Relaxed point defects in K4BaTa6Si4O26 (Amm2)

Each is one defect in a periodic cell, named by the atoms that it adds and removes. Nearby atoms may have rearranged, and its site needn't be the most stable one. Unless it was free, the lattice is the bulk crystal's, which may come from another functional.

N in place of one O atom (Ba3K12NO77Si12Ta18, charge +3), loosely relaxed in r2SCAN:
123
Lattice="-7.7672 7.8325 -4.5573 -7.7672 -7.8325 -4.5573 -7.7672 0 9.1147" pbc="T T T"
Ta -13.326 2.173 -6.28
Ta -13.613 -2.083 -6.175
O -15.008 0.693 -6.171
O -11.697 -2.096 -5.961
N -13.892 0.128 -6.014
O -11.565 2.355 -5.993
O -17.595 0.016 -5.623
O -9.85 0.032 -5.64
K -11.6 -4.726 -4.574
K -7.775 4.714 -4.527
K -11.589 4.826 -4.417
O -13.843 2.26 -4.33
O -9.496 -2.424 -4.185
O -13.764 -2.304 -4.196
O -9.4 2.373 -4.23
Ba -7.775 -0.022 -3.626
O -9.795 6.488 -3.457
O -9.763 -6.407 -3.417
Ba -15.639 -0.099 -3.414
O -11.658 2.501 -2.859
Si -13.279 2.544 -2.807
Si -5.489 2.475 -2.786
Si -10.035 2.554 -2.755
Si -13.241 -2.592 -2.684
Si -9.987 -2.636 -2.663
Si -5.488 -2.49 -2.717
O -11.62 -2.689 -2.645
O -13.73 4.003 -2.272
O -13.813 -4.013 -2.171
O -5.951 3.947 -2.235
O -9.635 4.001 -2.153
O -9.454 -4.069 -2.072
O -6.145 -3.869 -2.088
O -6.01 -1.309 -1.778
O -17.293 1.403 -1.773
O -13.831 1.401 -1.817
O -9.49 1.399 -1.772
O -6.069 1.405 -1.755
O -17.29 -1.43 -1.697
O -13.799 -1.422 -1.735
O -9.452 -1.442 -1.722
Ta -9.978 -5.956 -1.559
Ta -9.751 5.949 -1.589
O -7.785 5.885 -1.577
O -11.725 -5.595 -1.398
O -11.668 5.658 -1.449
O -19.424 -0.003 -0.564
O -11.653 -0.027 -0.638
O -3.856 0.069 -0.528
Ta -17.477 0.02 -0.259
O -15.537 0.046 -0.263
Ta -13.566 0.026 -0.319
Ta -9.72 0.012 -0.302
Ta -5.823 0.036 -0.271
Ta -1.934 0.032 -0.27
Ta -21.337 0.068 -0.333
O -7.769 0.044 -0.176
K -11.66 3.179 -0.057
K -15.559 -3.123 0.04
K -7.834 3.131 0.019
K -15.517 3.173 -0.036
K -7.787 -3.053 0.113
K -11.677 -3.014 0.093
O -13.897 -5.479 0.314
O -9.338 -5.508 0.304
O -13.823 5.489 0.371
O -9.525 5.472 0.383
O -13.5 -1.356 1.044
O -13.384 1.426 1.021
O -5.667 1.452 1.044
O -21.153 1.595 1.014
O -17.604 -1.35 1.098
O -9.84 -1.363 1.065
O -5.697 -1.364 1.058
O -17.64 1.438 1.056
O -9.937 1.404 1.051
O -21.237 -1.221 1.205
O -11.629 -5.277 1.662
Si -13.255 -5.251 1.774
Si -10.002 -5.265 1.782
Si -13.299 5.248 1.879
O -11.68 5.21 1.899
Si -10.061 5.234 1.886
O -17.413 -3.794 2.392
O -13.718 -3.823 2.367
O -9.562 -3.826 2.363
O -17.217 3.841 2.444
O -13.818 3.82 2.432
O -9.534 3.808 2.429
O -13.768 -6.419 2.773
O -15.486 1.695 2.835
O -7.827 1.72 2.839
Ta -13.572 -1.857 2.912
Ta -9.741 -1.861 2.934
Ta -5.828 -1.863 2.937
O -7.776 -1.813 2.946
Ta -17.327 1.883 2.921
Ta -13.519 1.872 2.902
Ta -9.796 1.872 2.93
Ta -5.976 1.871 2.908
O -13.817 6.414 2.892
Ta -17.49 -1.846 2.974
O -15.547 -1.795 2.969
O -11.657 -2.192 3.06
O -11.661 2.271 3.176
O -13.427 0.003 3.423
O -5.727 0.01 3.425
O -9.869 0.002 3.46
O -15.502 -7.753 4.388
K -15.541 -4.628 4.45
K -11.54 -4.612 4.439
K -11.65 4.792 4.653
O -13.768 -2.364 4.89
O -9.533 -2.366 4.917
O -13.88 2.306 4.866
O -9.424 2.345 4.897
Ba -7.804 -0.018 5.474
O -11.647 2.495 6.317
Si -10.014 -2.582 6.44
Si -10.021 2.569 6.376
O -11.649 -2.678 6.491
O -9.494 -1.387 7.399
O -9.465 1.445 7.393

N in place of one O atom (Ba3K12NO77Si12Ta18, atomic moments summing to 0.7 μB), loosely relaxed in r2SCAN:
123
Lattice="-7.7672 7.8325 -4.5573 -7.7672 -7.8325 -4.5573 -7.7672 0 9.1147" pbc="T T T"
Ta -13.579 -1.93 -6.179
Ta -13.58 1.928 -6.179
O -11.658 -2.155 -5.989
O -11.658 2.154 -5.99
O -17.601 -0.001 -5.655
O -9.82 -0.001 -5.655
N -13.491 -0.001 -5.6
K -11.651 -4.698 -4.535
K -7.76 -4.689 -4.542
K -11.651 4.696 -4.535
K -7.76 4.687 -4.542
O -13.817 -2.496 -4.222
O -9.468 -2.381 -4.217
O -9.469 2.38 -4.217
O -13.816 2.494 -4.222
Ba -7.76 -0.001 -3.661
Ba -15.566 -0.001 -3.619
O -9.861 -6.432 -3.505
O -9.861 6.43 -3.505
Si -13.269 -2.592 -2.714
O -11.641 -2.57 -2.71
Si -10.015 -2.576 -2.714
Si -5.514 -2.533 -2.733
Si -5.514 2.531 -2.733
Si -13.269 2.59 -2.714
O -11.641 2.569 -2.709
Si -10.015 2.574 -2.714
O -6.003 -3.96 -2.179
O -6.002 3.959 -2.179
O -13.737 -3.999 -2.072
O -9.534 -4.008 -2.132
O -13.737 3.998 -2.072
O -9.533 4.006 -2.133
O -17.235 -1.405 -1.754
O -13.833 -1.389 -1.802
O -9.456 -1.403 -1.762
O -6.076 -1.376 -1.766
O -17.235 1.404 -1.754
O -13.833 1.388 -1.802
O -9.455 1.402 -1.762
O -6.077 1.375 -1.765
O -7.755 -6.094 -1.632
Ta -9.734 -5.963 -1.621
Ta -9.734 5.961 -1.621
O -7.755 6.093 -1.632
O -11.646 -5.65 -1.445
O -11.646 5.649 -1.445
O -19.417 0 -0.614
O -11.649 -0.001 -0.627
O -3.884 -0.001 -0.604
Ta -21.354 -0.001 -0.275
Ta -17.49 -0.001 -0.302
Ta -13.587 -0.001 -0.326
Ta -9.714 -0.001 -0.305
Ta -5.817 -0.001 -0.292
Ta -1.942 -0.001 -0.294
O -15.532 -0.001 -0.196
O -7.769 -0.001 -0.164
K -15.54 -3.147 0.018
K -11.644 -3.147 0.029
K -7.77 -3.131 0.018
K -15.54 3.145 0.018
K -11.644 3.145 0.029
K -7.771 3.13 0.018
O -13.829 -5.474 0.349
O -9.482 -5.456 0.344
O -13.829 5.473 0.349
O -9.482 5.455 0.344
O -21.212 -1.416 1.04
O -17.63 -1.4 1.049
O -13.443 -1.408 1.018
O -9.865 -1.4 1.046
O -21.212 1.415 1.04
O -17.63 1.398 1.049
O -13.443 1.406 1.018
O -9.865 1.398 1.046
O -5.675 -1.411 1.051
O -5.675 1.409 1.051
Si -13.28 -5.273 1.85
Si -10.028 -5.261 1.847
Si -13.28 5.271 1.85
Si -10.028 5.26 1.847
O -11.654 -5.274 1.854
O -11.653 5.272 1.853
O -17.351 -3.832 2.421
O -13.757 -3.834 2.416
O -9.547 -3.83 2.421
O -17.351 3.83 2.421
O -13.757 3.833 2.416
O -9.547 3.828 2.421
O -13.843 -6.437 2.803
O -13.843 6.436 2.803
Ta -17.481 -1.872 2.93
Ta -13.565 -1.875 2.906
Ta -9.726 -1.872 2.928
Ta -5.81 -1.873 2.939
O -15.536 -1.787 2.89
O -7.768 -1.776 2.905
O -15.536 1.786 2.89
O -7.768 1.775 2.905
Ta -17.481 1.87 2.93
Ta -13.566 1.873 2.905
Ta -9.727 1.87 2.928
Ta -5.811 1.872 2.939
O -11.652 -2.198 3.093
O -11.652 2.197 3.093
O -13.467 -0.001 3.406
O -9.838 -0.001 3.454
O -5.704 -0.001 3.461
K -11.652 -4.689 4.596
K -11.652 4.687 4.596
O -9.479 -2.374 4.898
O -13.823 -2.324 4.879
O -13.823 2.323 4.879
O -9.479 2.372 4.898
Ba -7.761 -0.001 5.481
Si -10.032 -2.56 6.399
O -11.656 -2.526 6.395
O -11.656 2.524 6.396
Si -10.032 2.558 6.399
O -9.461 -1.4 7.357
O -9.461 1.398 7.357
O -7.772 -0.001 8.946

N in place of one O atom (Ba3K12NO77Si12Ta18, charge +2, atomic moments summing to 0.7 μB), loosely relaxed in r2SCAN:
123
Lattice="-7.7672 7.8325 -4.5573 -7.7672 -7.8325 -4.5573 -7.7672 0 9.1147" pbc="T T T"
Ta -13.626 -2 -6.207
Ta -13.38 2.115 -6.243
O -15.037 0.82 -6.066
O -11.699 -2.025 -5.976
O -11.581 2.264 -5.978
N -13.879 0.144 -5.821
O -17.638 0 -5.632
O -9.805 0.024 -5.636
K -11.621 -4.715 -4.58
K -7.765 4.709 -4.539
K -11.607 4.789 -4.446
O -13.814 2.449 -4.295
O -9.487 -2.424 -4.194
O -13.762 -2.336 -4.212
O -9.416 2.376 -4.224
Ba -7.762 -0.009 -3.625
Ba -15.608 -0.084 -3.474
O -9.82 6.473 -3.475
O -9.764 -6.416 -3.431
O -11.652 2.527 -2.801
Si -5.506 2.508 -2.764
Si -13.275 2.584 -2.768
O -11.612 -2.689 -2.658
Si -13.237 -2.594 -2.703
Si -9.979 -2.643 -2.672
Si -5.521 -2.523 -2.724
Si -10.028 2.556 -2.742
O -13.795 -4.011 -2.158
O -6.172 -3.916 -2.158
O -13.734 4.011 -2.159
O -5.942 3.967 -2.191
O -9.445 -4.074 -2.084
O -9.607 3.996 -2.139
O -6.024 -1.348 -1.759
O -17.273 1.406 -1.771
O -13.834 1.395 -1.833
O -9.476 1.393 -1.772
O -6.082 1.401 -1.759
O -17.269 -1.429 -1.712
O -13.783 -1.418 -1.75
O -9.451 -1.449 -1.725
Ta -9.945 -5.975 -1.564
Ta -9.751 5.942 -1.601
O -7.794 5.92 -1.614
O -11.695 -5.607 -1.419
O -11.665 5.65 -1.45
O -19.414 0.002 -0.584
O -11.648 -0.006 -0.637
O -3.865 0.073 -0.545
Ta -21.337 0.043 -0.303
Ta -17.48 0.012 -0.274
O -15.531 0.033 -0.256
Ta -13.567 0.027 -0.327
Ta -9.714 0.008 -0.304
Ta -5.815 0.027 -0.28
Ta -1.928 0.025 -0.276
O -7.769 0.031 -0.175
K -15.548 -3.122 0.037
K -7.806 3.148 0.009
K -15.518 3.171 -0.019
K -11.65 3.18 -0.035
K -7.772 -3.066 0.099
K -11.678 -3.036 0.082
O -13.874 -5.463 0.313
O -9.349 -5.505 0.307
O -13.826 5.488 0.364
O -9.507 5.463 0.372
O -13.479 -1.353 1.038
O -13.398 1.428 1.019
O -5.672 1.441 1.047
O -21.15 1.525 1.025
O -17.606 -1.361 1.083
O -9.851 -1.37 1.063
O -5.691 -1.371 1.063
O -21.238 -1.332 1.092
O -17.631 1.427 1.055
O -9.918 1.4 1.054
O -11.624 -5.282 1.685
Si -13.252 -5.259 1.788
Si -9.998 -5.265 1.788
O -11.668 5.232 1.881
Si -10.049 5.238 1.874
Si -13.29 5.264 1.868
O -17.433 -3.798 2.399
O -13.709 -3.822 2.373
O -9.553 -3.826 2.367
O -17.259 3.838 2.444
O -13.792 3.831 2.426
O -9.537 3.81 2.428
O -13.777 -6.419 2.776
O -15.494 1.738 2.845
O -13.824 6.438 2.841
Ta -13.575 -1.858 2.907
Ta -9.742 -1.864 2.935
Ta -5.822 -1.861 2.95
O -15.542 -1.808 2.932
O -7.778 -1.788 2.944
O -7.814 1.729 2.857
Ta -17.358 1.883 2.926
Ta -13.535 1.88 2.906
Ta -9.789 1.869 2.932
Ta -5.954 1.876 2.915
Ta -17.498 -1.851 2.965
O -11.656 -2.19 3.071
O -11.66 2.255 3.162
O -13.445 0.01 3.419
O -5.716 0.02 3.442
O -9.866 0.003 3.463
K -15.53 -4.645 4.458
K -11.573 -4.642 4.455
K -11.651 4.754 4.634
O -9.534 -2.378 4.912
O -13.795 -2.333 4.884
O -13.876 2.335 4.873
O -9.434 2.357 4.898
Ba -7.787 -0.011 5.506
O -11.658 2.483 6.324
Si -10.041 -2.585 6.427
Si -10.037 2.566 6.378
O -11.674 -2.686 6.465
O -9.523 -1.39 7.382
O -9.47 1.443 7.387
O -7.748 0.054 8.905

Al in place of one Si atom (AlBa3K12O78Si11Ta18, charge -1), loosely relaxed in r2SCAN:
123
Lattice="-7.7672 7.8325 -4.5573 -7.7672 -7.8325 -4.5573 -7.7672 0 9.1147" pbc="T T T"
Ta -13.571 -1.868 -6.19
Ta -13.582 1.893 -6.163
O -11.651 -2.204 -5.998
O -11.643 2.196 -6.024
O -17.6 -0.002 -5.666
O -13.456 -0.001 -5.688
O -9.831 -0.002 -5.66
K -11.66 -4.683 -4.525
K -7.761 -4.689 -4.525
K -11.664 4.668 -4.511
K -7.761 4.69 -4.539
O -13.903 2.36 -4.316
O -13.818 -2.367 -4.216
O -9.482 -2.377 -4.213
O -9.431 2.368 -4.218
Ba -15.516 -0.003 -3.663
Ba -7.753 -0.007 -3.663
O -9.899 -6.432 -3.525
O -9.861 6.425 -3.516
Si -13.282 -2.582 -2.712
O -11.653 -2.559 -2.701
Si -10.026 -2.57 -2.71
Si -5.511 -2.562 -2.722
Al -13.298 2.554 -2.717
O -11.584 2.582 -2.693
Si -9.989 2.573 -2.711
Si -5.515 2.566 -2.713
O -13.762 -4.016 -2.158
O -5.988 -3.999 -2.167
O -9.546 -3.998 -2.13
O -9.476 4.007 -2.141
O -5.99 3.998 -2.136
O -13.83 4.077 -2.088
O -17.226 -1.393 -1.766
O -9.46 -1.396 -1.764
O -6.076 -1.402 -1.759
O -9.409 1.398 -1.758
O -6.076 1.393 -1.764
O -7.786 -6.078 -1.746
O -13.849 -1.43 -1.745
O -13.934 1.311 -1.714
O -17.213 1.401 -1.749
Ta -9.723 -5.97 -1.638
Ta -9.725 5.948 -1.63
O -7.759 6.079 -1.638
O -11.65 -5.628 -1.458
O -11.639 5.643 -1.451
O -19.416 -0.011 -0.618
O -11.646 -0.012 -0.611
O -3.885 -0.012 -0.628
Ta -21.347 0.014 -0.291
Ta -17.475 -0.005 -0.291
Ta -13.6 0.012 -0.331
Ta -9.716 0.009 -0.311
Ta -5.818 -0.004 -0.295
Ta -1.947 -0.002 -0.304
O -7.764 -0.016 -0.16
O -15.551 -0.07 -0.099
K -15.53 -3.143 0.02
K -11.643 -3.143 0.031
K -7.761 -3.146 0.025
K -15.528 3.146 0.025
K -11.662 3.149 0.01
K -7.76 3.148 0.032
O -9.465 -5.474 0.339
O -13.811 -5.424 0.338
O -9.479 5.455 0.341
O -13.829 5.484 0.356
O -21.206 -1.411 1.04
O -13.434 -1.435 1.05
O -9.859 -1.396 1.045
O -21.201 1.411 1.014
O -17.628 1.4 1.049
O -9.863 1.409 1.041
O -5.671 1.402 1.041
O -17.665 -1.414 1.052
O -5.663 -1.39 1.052
O -13.427 1.388 1.051
Si -13.266 -5.267 1.844
Si -10.006 -5.266 1.844
Si -10.026 5.268 1.844
O -11.635 -5.277 1.853
Si -13.28 5.27 1.852
O -11.652 5.279 1.853
O -17.315 -3.839 2.428
O -9.531 -3.826 2.409
O -17.311 3.835 2.425
O -13.754 3.83 2.413
O -9.546 3.838 2.425
O -13.746 -3.851 2.456
O -13.831 -6.459 2.765
O -13.848 6.426 2.812
Ta -17.496 -1.877 2.928
Ta -13.566 -1.875 2.908
Ta -9.727 -1.861 2.925
Ta -5.815 -1.916 2.929
O -15.54 -1.782 2.905
O -7.785 -1.691 2.937
O -15.53 1.773 2.891
O -7.774 1.769 2.918
Ta -17.495 1.876 2.939
Ta -13.57 1.867 2.921
Ta -9.728 1.875 2.928
Ta -5.794 1.852 2.937
O -11.649 -2.201 3.108
O -11.652 2.208 3.104
O -13.468 -0.001 3.452
O -9.874 0.01 3.456
O -5.696 0.017 3.472
K -11.643 -4.686 4.595
K -11.658 4.679 4.585
O -13.825 -2.354 4.897
O -9.483 -2.379 4.897
O -13.822 2.374 4.896
O -9.484 2.38 4.898
Ba -7.755 -0.006 5.448
O -11.65 -2.554 6.413
Si -10.024 -2.568 6.402
O -11.654 2.555 6.412
Si -10.027 2.566 6.402
O -9.456 -1.398 7.348
O -9.461 1.394 7.347
O -7.773 0.006 8.946

Al in place of one Si atom (AlBa3K12O78Si11Ta18, charge +1), loosely relaxed in r2SCAN:
123
Lattice="-7.7672 7.8325 -4.5573 -7.7672 -7.8325 -4.5573 -7.7672 0 9.1147" pbc="T T T"
Ta -13.576 -1.855 -6.21
Ta -13.607 1.887 -6.245
O -11.661 -2.167 -6.024
O -11.653 2.167 -5.995
O -17.693 -0.009 -5.7
O -13.479 0.02 -5.681
O -9.805 -0.007 -5.651
K -11.636 4.731 -4.558
K -11.661 -4.65 -4.54
K -7.779 -4.692 -4.542
O -13.919 2.481 -4.385
O -13.824 -2.356 -4.243
O -9.466 -2.378 -4.227
O -9.314 2.352 -4.236
Ba -15.628 -0.015 -3.733
Ba -7.751 -0.012 -3.649
O -9.908 -6.413 -3.532
O -9.87 6.436 -3.521
Al -13.098 2.336 -2.937
O -11.469 2.606 -2.808
Si -10.013 -2.553 -2.721
Si -13.259 -2.455 -2.742
O -11.641 -2.503 -2.723
Si -5.505 -2.544 -2.71
Si -9.872 2.585 -2.739
Si -5.533 2.574 -2.709
O -5.979 -4.006 -2.231
O -9.414 4.023 -2.161
O -6.013 4.017 -2.156
O -9.56 -3.988 -2.13
O -13.762 -3.864 -2.099
O -13.814 -1.227 -1.859
O -7.803 -6.098 -1.753
O -17.201 -1.4 -1.773
O -9.443 -1.383 -1.772
O -13.977 1.376 -1.752
O -9.373 1.409 -1.754
Ta -9.751 -5.959 -1.653
O -6.066 -1.413 -1.712
O -17.2 1.385 -1.747
O -6.079 1.41 -1.735
Ta -9.734 5.944 -1.654
O -7.796 6.124 -1.63
O -11.667 -5.573 -1.471
O -13.925 2.904 -1.493
O -11.717 5.509 -1.545
O -19.415 -0.037 -0.63
O -11.653 0.027 -0.623
O -3.898 -0.001 -0.609
Ta -21.358 0 -0.331
Ta -17.485 -0.009 -0.302
Ta -9.722 0.012 -0.308
Ta -5.833 0.021 -0.277
Ta -1.966 0.014 -0.303
Ta -13.595 -0.078 -0.181
O -15.525 -0.064 -0.095
O -7.759 -0.011 -0.14
K -11.573 -3.176 0.03
K -15.583 -3.143 0.044
K -7.789 -3.116 -0.01
K -11.639 3.129 0
K -7.779 3.169 0.029
O -9.464 -5.502 0.33
O -13.809 -5.344 0.339
K -15.683 3.177 0.272
O -13.788 5.464 0.317
O -9.532 5.467 0.321
O -13.399 -1.508 1.034
O -21.237 -1.398 1.026
O -17.644 -1.414 1.045
O -9.837 -1.394 1.044
O -21.195 1.416 0.975
O -13.413 1.38 1.042
O -9.856 1.403 1.044
O -5.656 -1.395 1.092
O -17.651 1.378 1.056
O -5.679 1.437 1.079
Si -13.248 -5.266 1.848
O -11.628 -5.337 1.836
Si -10.003 -5.295 1.839
Si -13.272 5.264 1.835
Si -10.033 5.269 1.843
O -11.654 5.303 1.874
O -17.335 -3.834 2.419
O -9.573 -3.843 2.4
O -17.355 3.839 2.423
O -13.735 3.823 2.401
O -9.562 3.833 2.409
O -13.679 -3.862 2.526
O -13.842 -6.474 2.73
O -7.663 -1.954 2.848
O -15.526 1.788 2.828
O -13.875 6.42 2.778
Ta -17.492 -1.879 2.92
Ta -9.692 -1.896 2.914
O -15.518 -1.811 2.866
Ta -17.517 1.862 2.943
Ta -13.598 1.875 2.936
Ta -9.743 1.879 2.921
O -7.754 1.867 2.9
Ta -5.835 2.06 2.918
Ta -13.562 -1.898 2.979
Ta -5.765 -1.624 3.016
O -11.608 -2.145 3.12
O -11.645 2.159 3.116
O -13.483 -0.009 3.417
O -9.691 -0.015 3.415
O -5.689 0.122 3.552
K -15.527 4.715 4.544
K -11.631 -4.683 4.584
K -11.668 4.695 4.589
O -9.452 -2.352 4.898
O -13.838 -2.298 4.915
O -13.84 2.349 4.9
O -9.495 2.365 4.898
Ba -7.813 0.048 5.532
Si -10.03 -2.552 6.394
O -11.652 -2.52 6.37
O -11.675 2.569 6.404
Si -10.052 2.572 6.395
O -9.486 1.402 7.346
O -9.47 -1.389 7.354
O -7.778 0.022 8.917

W in place of one Ta atom (Ba3K12O78Si12Ta17W, charge +1), loosely relaxed in r2SCAN:
123
Lattice="-7.7672 7.8325 -4.5573 -7.7672 -7.8325 -4.5573 -7.7672 0 9.1147" pbc="T T T"
Ta -13.577 -1.874 -6.18
Ta -13.577 1.872 -6.18
O -11.646 -2.194 -6.02
O -11.646 2.191 -6.02
O -17.599 -0.001 -5.671
O -13.468 -0.001 -5.669
O -9.824 -0.001 -5.676
K -11.648 -4.687 -4.514
K -7.774 -4.69 -4.542
K -11.648 4.685 -4.514
K -7.774 4.689 -4.542
O -9.475 -2.364 -4.216
O -13.826 -2.341 -4.196
O -13.826 2.341 -4.197
O -9.475 2.362 -4.216
Ba -15.533 -0.001 -3.662
Ba -7.787 -0.002 -3.655
O -9.862 -6.435 -3.515
O -9.861 6.433 -3.515
Si -13.273 -2.555 -2.697
O -11.651 -2.559 -2.708
Si -10.026 -2.569 -2.715
Si -5.511 -2.567 -2.703
Si -13.273 2.553 -2.698
O -11.651 2.556 -2.708
Si -10.027 2.566 -2.714
Si -5.511 2.565 -2.703
O -13.76 -3.988 -2.127
O -9.543 -3.999 -2.14
O -5.988 -4 -2.134
O -13.76 3.984 -2.125
O -9.543 3.996 -2.14
O -5.988 3.998 -2.133
O -17.205 -1.398 -1.76
O -9.489 -1.39 -1.757
O -6.092 -1.393 -1.767
O -17.205 1.396 -1.76
O -9.489 1.387 -1.757
O -6.092 1.39 -1.768
O -13.812 -1.382 -1.72
O -13.812 1.378 -1.722
O -7.766 -6.055 -1.649
Ta -9.731 -5.958 -1.628
Ta -9.731 5.955 -1.628
O -7.766 6.053 -1.649
O -11.654 -5.636 -1.466
O -11.654 5.633 -1.467
O -19.399 -0.001 -0.61
O -11.733 -0.002 -0.593
O -3.89 -0.001 -0.621
Ta -21.377 -0.001 -0.293
Ta -17.514 -0.001 -0.316
W -13.585 0 -0.271
Ta -9.678 -0.001 -0.292
Ta -5.802 -0.002 -0.304
Ta -1.949 -0.001 -0.302
O -15.457 -0.002 -0.204
O -7.786 -0.002 -0.161
K -15.542 -3.159 0.021
K -7.771 -3.16 0.027
K -11.656 -3.145 0.036
K -11.657 3.143 0.037
K -15.542 3.158 0.022
K -7.771 3.157 0.027
O -13.817 -5.479 0.337
O -9.481 -5.467 0.339
O -13.817 5.479 0.338
O -9.481 5.464 0.339
O -21.201 -1.396 1.05
O -17.59 -1.395 1.036
O -9.889 -1.397 1.039
O -5.682 -1.407 1.034
O -13.448 -1.341 1.021
O -13.448 1.338 1.02
O -21.201 1.394 1.049
O -17.59 1.393 1.036
O -9.889 1.395 1.039
O -5.681 1.403 1.034
Si -13.268 -5.271 1.838
Si -10.017 -5.269 1.844
Si -13.268 5.269 1.838
Si -10.017 5.267 1.844
O -11.643 -5.291 1.859
O -11.643 5.288 1.859
O -17.317 -3.834 2.413
O -13.743 -3.818 2.376
O -9.548 -3.834 2.417
O -17.318 3.831 2.413
O -13.742 3.815 2.374
O -9.548 3.831 2.417
O -13.832 -6.427 2.808
O -13.832 6.423 2.81
Ta -17.498 -1.878 2.928
Ta -9.726 -1.877 2.928
Ta -5.806 -1.878 2.925
O -15.525 -1.789 2.904
O -7.772 -1.784 2.899
O -15.525 1.787 2.905
O -7.773 1.781 2.899
Ta -17.498 1.875 2.929
Ta -9.726 1.874 2.928
Ta -5.806 1.875 2.924
Ta -13.577 -1.889 2.963
Ta -13.577 1.886 2.963
O -11.66 -2.194 3.083
O -11.66 2.191 3.083
O -13.467 -0.001 3.418
O -9.832 -0.001 3.443
O -5.708 -0.001 3.428
K -11.642 -4.696 4.599
K -11.642 4.694 4.6
O -13.812 -2.376 4.896
O -9.496 -2.37 4.894
O -13.811 2.374 4.895
O -9.496 2.367 4.894
Ba -7.764 -0.002 5.455
Si -10.029 -2.565 6.403
O -11.655 -2.548 6.42
O -11.655 2.545 6.421
Si -10.029 2.563 6.403
O -9.458 -1.397 7.354
O -9.458 1.395 7.354
O -7.765 -0.001 8.947

W in place of one Ta atom (Ba3K12O78Si12Ta17W, charge -1, atomic moments summing to 1.8 μB), loosely relaxed in r2SCAN:
123
Lattice="-7.7672 7.8325 -4.5573 -7.7672 -7.8325 -4.5573 -7.7672 0 9.1147" pbc="T T T"
Ta -13.575 -1.871 -6.185
Ta -13.575 1.869 -6.185
O -11.663 -2.205 -6.006
O -11.663 2.202 -6.006
O -17.613 -0.001 -5.653
O -13.465 -0.001 -5.658
O -9.854 -0.001 -5.646
K -11.642 -4.696 -4.525
K -7.768 -4.695 -4.543
K -11.642 4.693 -4.524
K -7.768 4.692 -4.543
O -13.819 -2.373 -4.208
O -9.483 -2.389 -4.216
O -13.819 2.372 -4.208
O -9.483 2.386 -4.216
Ba -15.537 -0.001 -3.657
Ba -7.759 -0.001 -3.67
O -9.857 -6.427 -3.509
O -9.857 6.425 -3.509
Si -13.271 -2.564 -2.706
O -11.644 -2.556 -2.697
Si -10.016 -2.571 -2.711
Si -5.508 -2.573 -2.723
Si -13.271 2.562 -2.706
O -11.644 2.553 -2.697
Si -10.016 2.569 -2.711
Si -5.508 2.571 -2.723
O -13.748 -3.996 -2.13
O -9.543 -4.002 -2.129
O -5.993 -3.998 -2.134
O -13.748 3.993 -2.128
O -9.543 3.999 -2.129
O -5.993 3.996 -2.133
O -17.242 -1.397 -1.77
O -13.85 -1.396 -1.764
O -9.435 -1.399 -1.774
O -6.061 -1.395 -1.778
O -17.242 1.395 -1.77
O -13.85 1.392 -1.765
O -9.435 1.396 -1.775
O -6.061 1.392 -1.778
Ta -9.726 -5.966 -1.625
O -7.77 -6.05 -1.634
Ta -9.726 5.963 -1.624
O -7.77 6.048 -1.635
O -11.647 -5.63 -1.448
O -11.647 5.627 -1.448
O -19.443 -0.002 -0.612
O -11.608 -0.002 -0.562
O -3.873 -0.002 -0.619
Ta -21.337 -0.001 -0.3
Ta -17.449 -0.001 -0.289
W -13.596 -0.001 -0.312
Ta -9.746 -0.001 -0.316
Ta -5.837 -0.001 -0.301
Ta -1.949 -0.001 -0.298
O -7.739 -0.001 -0.172
O -15.579 -0.002 -0.15
K -15.54 -3.13 0.021
K -11.662 -3.106 0.049
K -7.766 -3.14 0.021
K -15.54 3.127 0.021
K -11.663 3.104 0.049
K -7.766 3.138 0.021
O -13.821 -5.465 0.338
O -9.487 -5.447 0.343
O -9.487 5.445 0.343
O -13.821 5.464 0.339
O -21.225 -1.408 1.048
O -13.469 -1.385 1.046
O -9.822 -1.416 1.046
O -5.657 -1.413 1.039
O -21.225 1.406 1.048
O -13.469 1.382 1.046
O -9.822 1.414 1.046
O -5.657 1.41 1.04
O -17.648 -1.415 1.054
O -17.648 1.413 1.054
Si -13.282 -5.262 1.839
Si -10.029 -5.261 1.846
Si -13.281 5.26 1.839
Si -10.029 5.258 1.846
O -11.656 -5.257 1.853
O -11.656 5.255 1.853
O -17.314 -3.835 2.43
O -13.764 -3.825 2.401
O -9.54 -3.837 2.432
O -17.314 3.833 2.43
O -13.764 3.822 2.399
O -9.54 3.835 2.432
O -13.846 -6.428 2.794
O -13.846 6.425 2.795
Ta -17.494 -1.868 2.926
Ta -13.578 -1.867 2.908
Ta -9.726 -1.87 2.92
Ta -5.81 -1.869 2.921
O -15.549 -1.771 2.909
O -7.753 -1.783 2.91
O -15.549 1.769 2.91
O -7.753 1.78 2.91
Ta -17.494 1.865 2.925
Ta -13.578 1.864 2.908
Ta -9.726 1.867 2.92
Ta -5.81 1.866 2.921
O -11.642 -2.192 3.073
O -11.642 2.189 3.073
O -5.685 -0.001 3.448
O -13.47 -0.001 3.453
O -9.83 -0.001 3.46
K -11.655 -4.704 4.592
K -11.655 4.702 4.592
O -13.816 -2.389 4.887
O -9.473 -2.382 4.898
O -13.815 2.388 4.887
O -9.473 2.379 4.898
Ba -7.77 -0.001 5.442
O -11.648 -2.57 6.401
Si -10.021 -2.573 6.398
O -11.648 2.567 6.401
Si -10.021 2.57 6.398
O -9.463 -1.399 7.347
O -9.462 1.397 7.348
O -7.773 -0.001 8.924
